Relaxed structures from a DFT study of Zr on Hf's site next to interstitial H in HfO2 (P21/c)

They can include metastable forms and reference structures, such as a clean host or a free molecule. Learned potentials proposed many of the starting structures, and made any amorphous part.

A periodic cell (HHf47O96Zr, net moment 1 μB), relaxed in HSE06:
145
Lattice="-4.2489 10.3633 -5.2169 4.2489 10.3633 5.2169 11.0918 -5.1816 -5.2374" pbc="T T T"
Hf 7.735 5.404 -8.928
O 6.176 6.535 -7.955
O 6.659 3.841 -7.729
O 6.668 9.037 -7.731
O 3.452 6.101 -7.09
O 8.469 0.858 -7.021
O 8.473 6.056 -7.026
O 8.475 11.235 -7.044
Hf 5.088 4.946 -6.766
Hf 5.145 10.219 -6.787
H 4.303 7.668 -6.694
Hf 7.302 2.368 -6.306
Zr 2.013 7.451 -6.267
Hf 7.315 7.56 -6.314
O 4.005 8.453 -6.19
O 9.033 -1.726 -6.054
O 3.912 3.459 -6.03
O 9.023 3.454 -6.032
O -1.212 8.643 -6.019
O 9.018 8.652 -6.034
O 10.854 -3.917 -5.358
O 10.839 11.617 -5.353
O 5.735 1.249 -5.336
O 10.847 1.258 -5.325
O 5.727 6.44 -5.339
O 10.849 6.443 -5.35
O 0.622 11.625 -5.336
O 5.752 11.637 -5.345
O 0.423 6.409 -5.22
O 6.223 3.922 -5.112
O 1.072 9.126 -5.097
O 6.166 9.12 -5.123
O 8.035 1.727 -4.396
O 2.906 6.907 -4.408
O 8.035 6.915 -4.421
O -2.183 12.091 -4.413
O 2.928 12.097 -4.414
O 8.054 12.084 -4.428
Hf 9.78 -2.37 -4.176
Hf 9.761 2.808 -4.153
Hf 9.782 13.165 -4.15
Hf 4.652 2.804 -4.137
Hf 4.662 7.945 -4.095
Hf -0.478 7.994 -4.11
Hf 9.77 7.99 -4.149
Hf -0.457 13.166 -4.135
Hf 4.652 13.18 -4.138
Hf 6.865 0.188 -3.695
Hf 12.004 0.216 -3.719
Hf 1.741 5.389 -3.694
Hf 6.88 5.387 -3.703
Hf 11.989 5.396 -3.717
Hf 1.749 10.579 -3.71
Hf 6.873 10.583 -3.708
Hf 11.985 10.582 -3.71
Hf 6.89 15.77 -3.705
O 3.494 9.499 -3.498
O 8.616 -0.856 -3.438
O 3.476 4.309 -3.417
O 8.6 4.325 -3.432
O -1.651 9.515 -3.394
O 8.584 9.491 -3.429
O 3.477 14.668 -3.417
O 8.599 14.663 -3.437
O 5.259 16.849 -2.763
O 5.321 1.336 -2.723
O 10.412 1.329 -2.726
O 0.186 6.526 -2.674
O 5.305 6.51 -2.724
O 10.419 6.513 -2.741
O 0.19 11.699 -2.722
O 5.304 11.695 -2.738
O 10.415 11.695 -2.73
O 5.753 -1.344 -2.531
O 0.669 3.847 -2.5
O 5.79 3.848 -2.503
O 10.901 3.84 -2.517
O 0.673 9.035 -2.491
O 5.781 9.015 -2.507
O 10.894 9.026 -2.519
O 0.672 14.208 -2.498
O 5.809 14.208 -2.511
O 7.602 0.794 -1.76
O 2.5 0.873 -1.814
O 2.5 6.044 -1.803
O 7.613 6.042 -1.811
O 12.729 6.046 -1.831
O 2.501 11.216 -1.818
O 7.61 11.227 -1.82
O 2.495 16.411 -1.802
Hf 4.215 -0.222 -1.532
Hf -0.891 4.977 -1.521
Hf 4.214 4.957 -1.525
Hf 9.341 4.969 -1.534
Hf 9.333 10.148 -1.538
Hf -0.895 10.152 -1.519
Hf 4.222 10.151 -1.543
Hf -0.888 15.334 -1.524
Hf 4.249 15.334 -1.516
Hf 1.33 2.374 -1.094
Hf 6.442 2.371 -1.088
Hf 11.573 2.394 -1.092
Hf 1.325 7.557 -1.085
Hf 6.446 7.552 -1.08
Hf 11.558 7.556 -1.109
Hf 1.337 12.739 -1.091
Hf 6.44 12.74 -1.093
Hf 1.33 17.919 -1.084
O 8.173 3.442 -0.83
O 3.047 3.456 -0.806
O 13.282 3.463 -0.824
O 3.057 8.634 -0.833
O 8.159 8.642 -0.815
O 3.056 13.809 -0.812
O 4.874 6.431 -0.118
O 9.997 6.442 -0.13
O 4.872 11.607 -0.128
O 0.251 3.933 0.106
O 5.36 3.919 0.106
O 10.474 3.935 0.096
O 0.24 9.109 0.112
O 5.355 9.104 0.1
O 10.479 9.105 0.091
O 0.243 14.29 0.11
O 5.366 14.259 0.112
O 0.236 19.485 0.11
O 2.073 6.909 0.801
O 7.178 6.904 0.798
O 12.312 6.905 0.767
O 2.066 12.085 0.799
O 7.187 12.079 0.793
O 2.01 17.313 0.839
Hf 3.796 7.986 1.077
Hf 8.902 7.993 1.076
Hf 3.784 13.174 1.078
Hf 6.016 5.394 1.53
Hf 6.005 10.578 1.512
O 2.619 4.316 1.799
O 2.616 9.493 1.793
O 7.706 9.489 1.797
O 2.615 14.689 1.8
O 4.436 6.516 2.492
O 4.44 11.699 2.487
O 4.92 9.027 2.715
Hf 3.362 10.151 3.686

A periodic cell (HHf47O96Zr, charge +1), relaxed in HSE06:
145
Lattice="-4.2489 10.3633 -5.2169 4.2489 10.3633 5.2169 11.0918 -5.1816 -5.2374" pbc="T T T"
Hf 7.664 5.307 -8.888
O 6.154 6.509 -7.949
O 6.652 3.849 -7.73
O 6.67 9.01 -7.738
O 8.485 11.233 -7.052
O 8.469 0.859 -7.034
O 3.358 6.047 -7.029
O 8.452 6.033 -7.027
Hf 5.092 10.14 -6.757
Hf 5.062 4.966 -6.74
Hf 7.301 2.369 -6.306
Hf 7.291 7.549 -6.291
Hf 2.192 7.563 -6.315
O 9.029 3.454 -6.06
O 9.041 -1.734 -6.045
O 3.904 3.455 -6.021
O -1.2 8.634 -6.032
O 3.915 8.639 -6.035
O 9.018 8.635 -6.038
O 10.853 1.255 -5.35
O 10.848 6.436 -5.353
O 10.912 -3.942 -5.337
O 5.734 1.253 -5.334
O 5.727 6.432 -5.331
O 0.621 6.452 -5.335
O 0.611 11.642 -5.327
O 5.733 11.614 -5.346
O 10.845 11.607 -5.349
O 6.217 3.921 -5.12
O 1.106 9.121 -5.118
O 6.218 9.103 -5.117
O 8.048 1.723 -4.429
O 2.931 6.911 -4.422
O 8.041 6.905 -4.415
O 2.92 12.097 -4.42
O 8.037 12.074 -4.439
O -2.244 12.24 -4.251
Hf 9.753 -2.38 -4.152
Hf 9.766 2.811 -4.155
Hf 9.739 13.146 -4.155
Hf 4.649 2.803 -4.135
Hf -0.466 7.995 -4.143
Hf 4.65 7.987 -4.139
Hf 9.763 7.988 -4.148
Hf -0.3 13.221 -4.134
Hf 4.654 13.169 -4.142
H -2.614 13.009 -3.782
Hf 6.874 0.212 -3.708
Hf 11.986 0.234 -3.717
Hf 1.759 5.412 -3.708
Hf 6.87 5.391 -3.701
Hf 11.987 5.394 -3.714
Hf 1.768 10.573 -3.693
Hf 6.865 10.573 -3.702
Hf 11.98 10.577 -3.715
Hf 6.87 15.755 -3.709
O -1.63 9.562 -3.461
O 8.6 -0.872 -3.431
O 3.472 4.315 -3.415
O 8.593 4.315 -3.433
O 3.479 9.497 -3.42
O 8.59 9.496 -3.426
O 3.493 14.691 -3.427
O 8.592 14.668 -3.42
O 5.309 1.331 -2.723
O 10.422 1.332 -2.743
O 0.189 6.523 -2.726
O 5.303 6.516 -2.727
O 10.424 6.516 -2.738
O 0.201 11.722 -2.724
O 5.301 11.697 -2.731
O 10.417 11.703 -2.732
O 5.309 16.883 -2.733
O 5.792 -1.332 -2.51
O 5.784 3.845 -2.509
O 10.9 3.846 -2.519
O 0.668 3.859 -2.512
O 0.656 9.037 -2.507
O 5.785 9.029 -2.504
O 10.902 9.03 -2.518
O 0.698 14.229 -2.514
O 5.792 14.207 -2.506
O 7.623 0.861 -1.819
O 7.611 6.046 -1.809
O 2.496 6.051 -1.811
O 12.737 6.054 -1.826
O 2.498 11.226 -1.805
O 7.613 11.236 -1.815
O 2.508 16.42 -1.803
O 2.482 0.862 -1.74
Hf 4.223 -0.216 -1.525
Hf -0.906 4.979 -1.527
Hf 4.219 4.98 -1.54
Hf 9.336 4.97 -1.539
Hf -0.901 10.162 -1.525
Hf 4.221 10.15 -1.526
Hf 9.332 10.15 -1.539
Hf -0.899 15.324 -1.523
Hf 4.23 15.334 -1.532
Zr 1.316 2.416 -1.153
Hf 6.464 2.372 -1.112
Hf 11.545 2.375 -1.108
Hf 1.324 7.565 -1.092
Hf 6.445 7.563 -1.097
Hf 11.554 7.556 -1.108
Hf 1.332 12.738 -1.08
Hf 6.436 12.737 -1.09
Hf 1.324 17.918 -1.084
O 3.07 3.448 -0.787
O 8.172 3.45 -0.826
O 13.265 3.458 -0.824
O 3.045 8.642 -0.81
O 8.163 8.649 -0.812
O 3.048 13.825 -0.817
O 4.879 6.447 -0.118
O 9.989 6.441 -0.126
O 4.872 11.622 -0.118
O 0.257 3.918 0.118
O 10.47 3.923 0.097
O 5.403 3.956 0.097
O 0.24 9.107 0.108
O 5.356 9.115 0.113
O 10.48 9.107 0.095
O 0.241 14.285 0.103
O 5.353 14.299 0.103
O 0.223 19.444 0.119
O 2.076 6.897 0.795
O 7.189 6.931 0.8
O 12.302 6.892 0.781
O 2.067 12.087 0.798
O 7.17 12.09 0.821
O 2.056 17.286 0.818
Hf 3.79 7.989 1.08
Hf 8.913 7.999 1.075
Hf 3.781 13.175 1.066
Hf 6.039 5.435 1.522
Hf 6.004 10.572 1.524
O 2.602 4.261 1.805
O 2.616 9.494 1.805
O 7.731 9.51 1.808
O 2.613 14.685 1.797
O 4.442 6.517 2.494
O 4.441 11.707 2.484
O 4.923 9.033 2.726
Hf 3.352 10.144 3.695

A periodic cell (HHf47O96Zr, charge -1), relaxed in HSE06:
145
Lattice="-4.2489 10.3633 -5.2169 4.2489 10.3633 5.2169 11.0918 -5.1816 -5.2374" pbc="T T T"
Zr 7.768 5.538 -8.853
H 7.788 7.456 -8.373
O 5.947 6.45 -7.897
O 6.624 3.828 -7.715
O 6.574 9.119 -7.705
O 8.474 0.851 -7.037
O 3.305 6.012 -6.999
O 8.49 11.235 -7.046
O 8.417 5.889 -6.888
Hf 5.07 4.957 -6.732
Hf 5.057 10.16 -6.737
Hf 7.309 7.553 -6.424
Hf 7.306 2.374 -6.327
Hf 2.178 7.553 -6.305
O 9.036 8.618 -6.078
O 9.035 -1.719 -6.012
O 3.891 3.435 -6.022
O 9.062 3.39 -6.042
O 3.89 8.643 -6.028
O -1.219 8.667 -6.007
O 5.739 1.251 -5.356
O 0.676 11.621 -5.357
O 10.854 11.621 -5.354
O 10.877 -3.88 -5.334
O 10.857 1.243 -5.339
O 0.613 6.438 -5.331
O 5.73 6.437 -5.327
O 10.859 6.431 -5.347
O 5.737 11.634 -5.341
O 6.217 3.917 -5.111
O 1.093 9.108 -5.102
O 6.21 9.114 -5.125
O -1.958 11.893 -4.617
O 8.039 1.723 -4.42
O 2.928 6.908 -4.416
O 8.039 6.923 -4.438
O 2.946 12.088 -4.423
O 8.058 12.077 -4.441
Hf 4.667 7.982 -4.156
Hf 9.75 7.976 -4.163
Hf -0.446 13.163 -4.164
Hf 9.809 -2.387 -4.109
Hf 4.647 2.801 -4.148
Hf 9.763 2.798 -4.139
Hf -0.476 8.006 -4.119
Hf 4.655 13.177 -4.142
Hf 9.78 13.195 -4.14
Hf 6.873 0.211 -3.713
Hf 11.982 0.211 -3.707
Hf 1.753 5.401 -3.702
Hf 6.882 5.415 -3.73
Hf 11.992 5.399 -3.703
Hf 1.765 10.582 -3.704
Hf 6.877 10.579 -3.722
Hf 11.982 10.573 -3.713
Hf 6.878 15.764 -3.698
O 8.568 -0.879 -3.423
O 3.472 4.309 -3.425
O 8.601 4.321 -3.44
O -1.634 9.49 -3.369
O 3.48 9.494 -3.424
O 8.599 9.497 -3.444
O 8.549 14.638 -3.407
O 3.468 14.678 -3.417
O 5.301 1.334 -2.746
O 10.421 1.358 -2.729
O 0.187 6.516 -2.718
O 5.309 6.517 -2.731
O 10.427 6.519 -2.739
O 0.189 11.696 -2.722
O 5.306 11.692 -2.739
O 10.423 11.689 -2.746
O 5.287 16.884 -2.736
O 5.774 -1.332 -2.5
O 0.675 3.847 -2.504
O 5.786 3.851 -2.51
O 10.907 3.86 -2.505
O 0.693 9.022 -2.491
O 5.788 9.025 -2.513
O 10.902 9.025 -2.512
O 0.683 14.214 -2.5
O 5.765 14.205 -2.506
O 2.535 0.903 -1.902
O 7.603 0.885 -1.828
O 2.507 6.06 -1.819
O 7.62 6.057 -1.831
O 12.744 6.064 -1.82
O 2.507 11.24 -1.817
O 7.614 11.226 -1.831
O 2.498 16.433 -1.811
Hf 4.215 -0.208 -1.534
Hf -0.892 4.955 -1.513
Hf 4.228 4.974 -1.541
Hf 9.34 4.975 -1.541
Hf -0.887 10.115 -1.501
Hf 4.219 10.142 -1.542
Hf 9.336 10.146 -1.548
Hf -0.889 15.324 -1.531
Hf 4.213 15.334 -1.53
Hf 1.356 2.361 -1.102
Hf 6.447 2.386 -1.108
Hf 11.561 2.379 -1.097
Hf 1.327 7.548 -1.085
Hf 6.442 7.555 -1.102
Hf 11.569 7.562 -1.087
Hf 1.322 12.736 -1.09
Hf 6.436 12.731 -1.105
Hf 1.318 17.937 -1.072
O 3.047 3.49 -0.815
O 8.164 3.473 -0.816
O 13.268 3.478 -0.815
O 3.039 8.648 -0.803
O 8.156 8.644 -0.823
O 3.036 13.832 -0.803
O 4.872 6.439 -0.121
O 9.989 6.442 -0.131
O 4.865 11.615 -0.126
O 0.271 3.923 0.119
O 5.362 3.929 0.102
O 10.468 3.932 0.101
O 0.249 9.101 0.126
O 5.352 9.098 0.096
O 10.462 9.105 0.097
O 0.236 14.287 0.108
O 5.349 14.287 0.105
O 0.228 19.503 0.119
O 2.074 6.897 0.802
O 7.185 6.895 0.781
O 12.3 6.9 0.795
O 2.075 12.078 0.796
O 7.184 12.065 0.768
O 2.065 17.267 0.809
Hf 3.784 7.991 1.084
Hf 8.9 7.986 1.07
Hf 3.788 13.17 1.081
Hf 6.005 5.404 1.52
Hf 6.009 10.576 1.498
O 2.612 4.29 1.792
O 2.617 9.491 1.82
O 7.717 9.472 1.795
O 2.609 14.664 1.812
O 4.437 6.52 2.49
O 4.445 11.695 2.494
O 4.925 9.034 2.72
Hf 3.371 10.155 3.715

A periodic cell (HHf47O96Zr, charge +1), relaxed in HSE06:
145
Lattice="-4.2489 10.3633 -5.2169 4.2489 10.3633 5.2169 11.0918 -5.1816 -5.2374" pbc="T T T"
Hf 7.727 5.405 -8.928
O 6.149 6.535 -7.945
O 6.646 3.849 -7.724
O 6.666 9.036 -7.734
O 8.476 0.867 -7.035
O 3.378 6.103 -7.038
O 8.468 6.053 -7.035
O 8.476 11.239 -7.047
Hf 5.084 4.946 -6.75
Hf 5.157 10.238 -6.795
H 4.34 7.715 -6.662
Hf 7.303 2.369 -6.313
Zr 2.025 7.503 -6.313
Hf 7.316 7.563 -6.314
O 3.986 8.485 -6.183
O 9.026 -1.722 -6.05
O 3.9 3.467 -6.025
O 9.02 3.459 -6.037
O -1.193 8.628 -6.027
O 9.015 8.653 -6.032
O 10.85 -3.921 -5.35
O 5.736 1.256 -5.338
O 10.851 1.26 -5.347
O 0.571 6.404 -5.323
O 10.837 6.438 -5.346
O 5.714 6.45 -5.345
O 0.622 11.607 -5.33
O 5.755 11.645 -5.349
O 10.847 11.621 -5.347
O 6.215 3.929 -5.118
O 1.108 9.089 -5.116
O 6.159 9.122 -5.126
O 8.04 1.726 -4.407
O 2.913 6.912 -4.437
O 8.027 6.914 -4.423
O -2.187 12.086 -4.412
O 2.929 12.091 -4.416
O 8.053 12.086 -4.426
Hf 9.777 -2.367 -4.175
Hf 9.767 2.813 -4.161
Hf 4.652 2.799 -4.138
Hf 4.667 7.947 -4.084
Hf -0.489 7.993 -4.115
Hf 9.763 7.989 -4.143
Hf -0.463 13.162 -4.132
Hf 4.653 13.171 -4.146
Hf 9.773 13.169 -4.143
Hf 6.877 0.202 -3.704
Hf 12.007 0.216 -3.727
Hf 1.76 5.384 -3.689
Hf 6.88 5.385 -3.702
Hf 11.985 5.395 -3.711
Hf 1.756 10.577 -3.704
Hf 6.874 10.582 -3.707
Hf 11.982 10.574 -3.711
Hf 6.876 15.764 -3.709
O 3.493 9.494 -3.491
O 8.613 -0.856 -3.436
O 3.48 4.31 -3.417
O 8.598 4.322 -3.433
O -1.648 9.502 -3.41
O 8.581 9.491 -3.424
O 3.467 14.667 -3.426
O 8.583 14.673 -3.415
O 5.32 1.327 -2.723
O 10.417 1.332 -2.737
O 0.192 6.519 -2.72
O 5.303 6.508 -2.722
O 10.415 6.515 -2.732
O 0.185 11.694 -2.72
O 5.303 11.692 -2.739
O 10.417 11.698 -2.732
O 5.275 16.855 -2.721
O 5.772 -1.356 -2.508
O 0.673 3.846 -2.502
O 5.788 3.841 -2.504
O 10.9 3.841 -2.518
O 0.666 9.032 -2.505
O 5.782 9.014 -2.504
O 10.893 9.028 -2.513
O 0.667 14.206 -2.498
O 5.784 14.209 -2.508
O 7.607 0.801 -1.768
O 2.497 0.866 -1.81
O 2.502 6.046 -1.811
O 7.609 6.04 -1.81
O 12.727 6.049 -1.824
O 2.496 11.215 -1.821
O 7.609 11.23 -1.817
O 2.484 16.399 -1.804
Hf 4.206 -0.209 -1.535
Hf -0.893 4.972 -1.529
Hf 4.217 4.952 -1.523
Hf 9.336 4.967 -1.536
Hf -0.898 10.151 -1.521
Hf 4.221 10.151 -1.541
Hf 9.33 10.151 -1.536
Hf -0.893 15.334 -1.522
Hf 4.185 15.289 -1.536
Hf 1.326 2.376 -1.091
Hf 6.442 2.368 -1.087
Hf 11.579 2.399 -1.096
Hf 1.327 7.56 -1.094
Hf 6.442 7.551 -1.081
Hf 11.554 7.556 -1.102
Hf 1.312 12.726 -1.089
Hf 6.435 12.737 -1.093
Hf 1.323 17.92 -1.088
O 8.17 3.44 -0.83
O 3.046 3.452 -0.807
O 13.28 3.471 -0.811
O 3.054 8.636 -0.832
O 8.158 8.639 -0.812
O 3.036 13.795 -0.813
O 4.872 6.428 -0.117
O 9.985 6.441 -0.117
O 4.869 11.61 -0.126
O 0.249 3.931 0.102
O 5.356 3.912 0.105
O 10.472 3.937 0.098
O 0.242 9.11 0.105
O 5.354 9.104 0.103
O 10.469 9.109 0.102
O 0.236 14.285 0.113
O 5.347 14.278 0.105
O 0.244 19.476 0.116
O 2.072 6.908 0.792
O 7.177 6.901 0.803
O 12.299 6.908 0.787
O 2.062 12.077 0.798
O 7.18 12.084 0.796
O 2.052 17.276 0.813
Hf 3.789 7.989 1.077
Hf 8.891 7.989 1.066
Hf 3.781 13.163 1.084
Hf 5.995 5.391 1.518
Hf 6.004 10.576 1.511
O 2.619 4.315 1.8
O 2.612 9.489 1.803
O 7.726 9.499 1.792
O 2.614 14.679 1.796
O 4.434 6.519 2.493
O 4.44 11.697 2.491
O 4.924 9.029 2.717
Hf 3.36 10.153 3.689

A periodic cell (HHf47O96Zr, net moment 1 μB), relaxed in HSE06:
145
Lattice="-4.2489 10.3633 -5.2169 4.2489 10.3633 5.2169 11.0918 -5.1816 -5.2374" pbc="T T T"
Zr 7.727 5.379 -8.917
H 8.26 7.715 -8.257
O 6.134 6.507 -7.952
O 6.634 3.831 -7.731
O 6.599 9.066 -7.725
O 8.472 0.856 -7.04
O 8.433 5.945 -6.969
O 3.354 6.046 -7.033
O 8.476 11.23 -7.044
Hf 5.078 4.966 -6.752
Hf 5.065 10.153 -6.749
Hf 7.302 2.368 -6.32
Hf 2.185 7.555 -6.314
Hf 7.313 7.561 -6.347
O 9.023 -1.725 -6.037
O 9.04 3.419 -6.049
O 3.902 3.459 -6.031
O -1.211 8.645 -6.022
O 3.897 8.644 -6.031
O 9.031 8.64 -6.047
O 10.848 11.617 -5.353
O 10.863 -3.922 -5.346
O 10.851 1.245 -5.347
O 5.731 1.253 -5.347
O 0.618 6.437 -5.338
O 5.728 6.436 -5.345
O 10.848 6.432 -5.35
O 0.627 11.624 -5.339
O 5.73 11.621 -5.344
O 6.217 3.922 -5.122
O 1.099 9.108 -5.113
O 6.213 9.106 -5.122
O 8.037 1.72 -4.427
O 2.927 6.902 -4.425
O 8.04 6.914 -4.431
O -2.132 12.049 -4.437
O 2.928 12.085 -4.425
O 8.04 12.079 -4.435
Hf 9.759 7.985 -4.153
Hf 9.753 -2.373 -4.145
Hf 4.648 2.806 -4.146
Hf 9.758 2.802 -4.149
Hf -0.463 7.983 -4.137
Hf 4.652 7.984 -4.15
Hf -0.425 13.181 -4.145
Hf 4.648 13.168 -4.145
Hf 9.754 13.163 -4.149
Hf 6.86 0.214 -3.711
Hf 11.977 0.22 -3.713
Hf 1.755 5.397 -3.703
Hf 6.872 5.404 -3.72
Hf 11.983 5.395 -3.713
Hf 1.757 10.575 -3.7
Hf 6.866 10.574 -3.711
Hf 11.982 10.573 -3.716
Hf 6.867 15.757 -3.708
O 8.567 -0.873 -3.43
O 3.472 4.31 -3.422
O 8.591 4.316 -3.438
O -1.636 9.488 -3.409
O 3.475 9.493 -3.423
O 8.588 9.494 -3.432
O 3.475 14.677 -3.423
O 8.581 14.669 -3.427
O 5.294 1.335 -2.734
O 10.413 1.344 -2.737
O 0.187 6.511 -2.724
O 5.302 6.515 -2.735
O 10.417 6.515 -2.739
O 0.183 11.697 -2.723
O 5.3 11.695 -2.734
O 10.416 11.689 -2.742
O 5.299 16.879 -2.734
O 5.778 -1.335 -2.508
O 0.671 3.845 -2.499
O 5.783 3.847 -2.513
O 10.898 3.851 -2.513
O 0.676 9.021 -2.503
O 5.782 9.027 -2.509
O 10.896 9.025 -2.517
O 0.677 14.21 -2.506
O 5.78 14.207 -2.508
O 2.498 0.872 -1.815
O 7.601 0.874 -1.824
O 2.499 6.051 -1.814
O 7.611 6.051 -1.824
O 12.729 6.053 -1.826
O 2.497 11.231 -1.813
O 7.61 11.232 -1.822
O 2.5 16.417 -1.813
Hf 4.214 -0.215 -1.532
Hf -0.898 4.962 -1.524
Hf 4.218 4.969 -1.538
Hf 9.329 4.967 -1.542
Hf -0.894 10.132 -1.515
Hf 4.216 10.145 -1.534
Hf 9.328 10.146 -1.543
Hf -0.893 15.333 -1.529
Hf 4.216 15.327 -1.533
Hf 1.325 2.378 -1.097
Hf 6.439 2.378 -1.104
Hf 11.547 2.376 -1.104
Hf 1.324 7.553 -1.089
Hf 6.437 7.556 -1.1
Hf 11.549 7.555 -1.104
Hf 1.321 12.735 -1.088
Hf 6.436 12.735 -1.097
Hf 1.324 17.92 -1.087
O 3.048 3.462 -0.809
O 8.157 3.46 -0.821
O 13.267 3.461 -0.823
O 3.041 8.641 -0.808
O 8.153 8.642 -0.818
O 3.04 13.823 -0.811
O 4.87 6.438 -0.122
O 9.982 6.437 -0.13
O 4.868 11.618 -0.122
O 0.246 3.914 0.121
O 5.363 3.931 0.1
O 10.463 3.924 0.097
O 0.239 9.102 0.114
O 5.35 9.106 0.104
O 10.461 9.104 0.094
O 0.241 14.286 0.108
O 5.349 14.288 0.105
O 0.231 19.463 0.117
O 2.064 6.904 0.802
O 7.181 6.903 0.789
O 12.29 6.898 0.784
O 2.066 12.081 0.798
O 7.177 12.081 0.792
O 2.065 17.263 0.802
Hf 3.783 7.989 1.08
Hf 8.898 7.988 1.071
Hf 3.783 13.167 1.077
Hf 6.011 5.404 1.515
Hf 6.004 10.577 1.515
O 2.623 4.321 1.787
O 2.611 9.494 1.806
O 7.72 9.49 1.797
O 2.611 14.671 1.803
O 4.44 6.518 2.491
O 4.438 11.698 2.492
O 4.918 9.03 2.72
Hf 3.352 10.148 3.696

A periodic cell (HHf47O96Zr, charge -1), relaxed in HSE06:
145
Lattice="-4.2489 10.3633 -5.2169 4.2489 10.3633 5.2169 11.0918 -5.1816 -5.2374" pbc="T T T"
Hf 7.739 5.407 -8.93
O 6.193 6.536 -7.964
O 6.661 3.841 -7.729
O 6.665 9.037 -7.731
O 3.509 6.149 -7.129
O 8.463 0.856 -7.015
O 8.475 6.062 -7.02
O 8.474 11.236 -7.047
Hf 5.09 4.949 -6.772
Hf 5.134 10.208 -6.783
H 4.242 7.661 -6.716
Hf 7.301 2.367 -6.305
Hf 7.311 7.561 -6.314
Zr 1.987 7.377 -6.215
O 3.997 8.452 -6.184
O 9.032 -1.726 -6.055
O 3.914 3.46 -6.039
O 9.021 3.454 -6.03
O -1.226 8.665 -6.008
O 9.015 8.655 -6.035
O 10.854 -3.911 -5.367
O 10.848 6.446 -5.351
O 10.826 11.617 -5.359
O 5.736 1.243 -5.338
O 10.845 1.257 -5.319
O 5.73 6.437 -5.338
O 0.62 11.632 -5.341
O 5.749 11.633 -5.346
O 0.289 6.424 -5.17
O 6.226 3.919 -5.111
O 1.074 9.137 -5.102
O 6.169 9.123 -5.124
O 8.032 1.725 -4.394
O 2.898 6.942 -4.382
O 8.036 6.915 -4.421
O -2.182 12.093 -4.419
O 2.924 12.102 -4.415
O 8.052 12.084 -4.429
Hf 9.778 -2.372 -4.179
Hf 9.759 2.805 -4.153
Hf 9.772 7.99 -4.153
Hf 9.784 13.167 -4.154
Hf 4.65 2.806 -4.141
Hf 4.656 7.949 -4.102
Hf -0.474 8.007 -4.104
Hf -0.454 13.169 -4.139
Hf 4.652 13.186 -4.132
Hf 1.726 5.383 -3.764
Hf 6.858 0.181 -3.689
Hf 11.998 0.214 -3.717
Hf 6.878 5.387 -3.704
Hf 11.987 5.391 -3.723
Hf 1.748 10.58 -3.715
Hf 6.871 10.583 -3.708
Hf 11.983 10.591 -3.711
Hf 6.889 15.774 -3.695
O 3.5 9.513 -3.5
O 8.611 -0.861 -3.437
O 3.476 4.307 -3.433
O 8.6 4.325 -3.433
O -1.658 9.528 -3.378
O 8.583 9.49 -3.433
O 3.493 14.668 -3.414
O 8.604 14.664 -3.444
O 5.252 16.852 -2.78
O 5.321 1.341 -2.724
O 10.407 1.326 -2.724
O 0.177 6.523 -2.659
O 5.307 6.512 -2.728
O 10.419 6.51 -2.745
O 0.191 11.701 -2.726
O 5.302 11.694 -2.737
O 10.408 11.696 -2.73
O 5.746 -1.345 -2.532
O 0.656 3.84 -2.503
O 10.899 3.836 -2.518
O 5.789 3.851 -2.505
O 0.679 9.038 -2.485
O 5.782 9.015 -2.508
O 10.889 9.024 -2.522
O 0.672 14.21 -2.499
O 5.84 14.193 -2.526
O 7.601 0.799 -1.761
O 2.505 0.882 -1.823
O 7.615 6.042 -1.814
O 12.73 6.044 -1.84
O 2.507 6.053 -1.822
O 2.501 11.216 -1.819
O 7.612 11.222 -1.824
O 2.507 16.43 -1.805
Hf 4.222 -0.23 -1.532
Hf -0.886 4.981 -1.527
Hf 4.201 4.965 -1.536
Hf 9.343 4.968 -1.534
Hf 4.22 10.146 -1.542
Hf 9.332 10.145 -1.54
Hf -0.893 10.155 -1.517
Hf -0.887 15.334 -1.528
Hf 4.317 15.361 -1.488
Hf 1.329 2.375 -1.103
Hf 6.438 2.378 -1.088
Hf 11.567 2.391 -1.091
Hf 1.33 7.543 -1.096
Hf 6.445 7.549 -1.08
Hf 11.56 7.553 -1.114
Hf 1.353 12.747 -1.091
Hf 6.435 12.736 -1.094
Hf 1.338 17.913 -1.08
O 8.173 3.444 -0.832
O 3.044 3.462 -0.809
O 13.276 3.461 -0.828
O 3.057 8.633 -0.833
O 8.16 8.643 -0.816
O 3.058 13.81 -0.804
O 4.875 6.429 -0.121
O 10.001 6.441 -0.134
O 4.873 11.582 -0.128
O 0.249 3.935 0.106
O 5.362 3.919 0.106
O 10.475 3.937 0.092
O 0.237 9.107 0.113
O 5.358 9.09 0.102
O 10.484 9.102 0.088
O 5.355 14.184 0.125
O 0.241 14.294 0.108
O 0.225 19.496 0.108
O 12.318 6.897 0.749
O 2.075 6.898 0.795
O 7.184 6.901 0.79
O 2.061 12.073 0.795
O 7.198 12.063 0.784
O 1.969 17.347 0.86
Hf 3.799 7.977 1.075
Hf 8.909 7.996 1.082
Hf 3.773 13.178 1.082
Hf 6.039 5.392 1.542
Hf 6.004 10.574 1.51
O 2.614 4.311 1.8
O 2.612 9.483 1.792
O 7.696 9.477 1.802
O 2.596 14.689 1.808
O 4.435 6.509 2.489
O 4.439 11.688 2.484
O 4.917 9.021 2.715
Hf 3.363 10.148 3.683
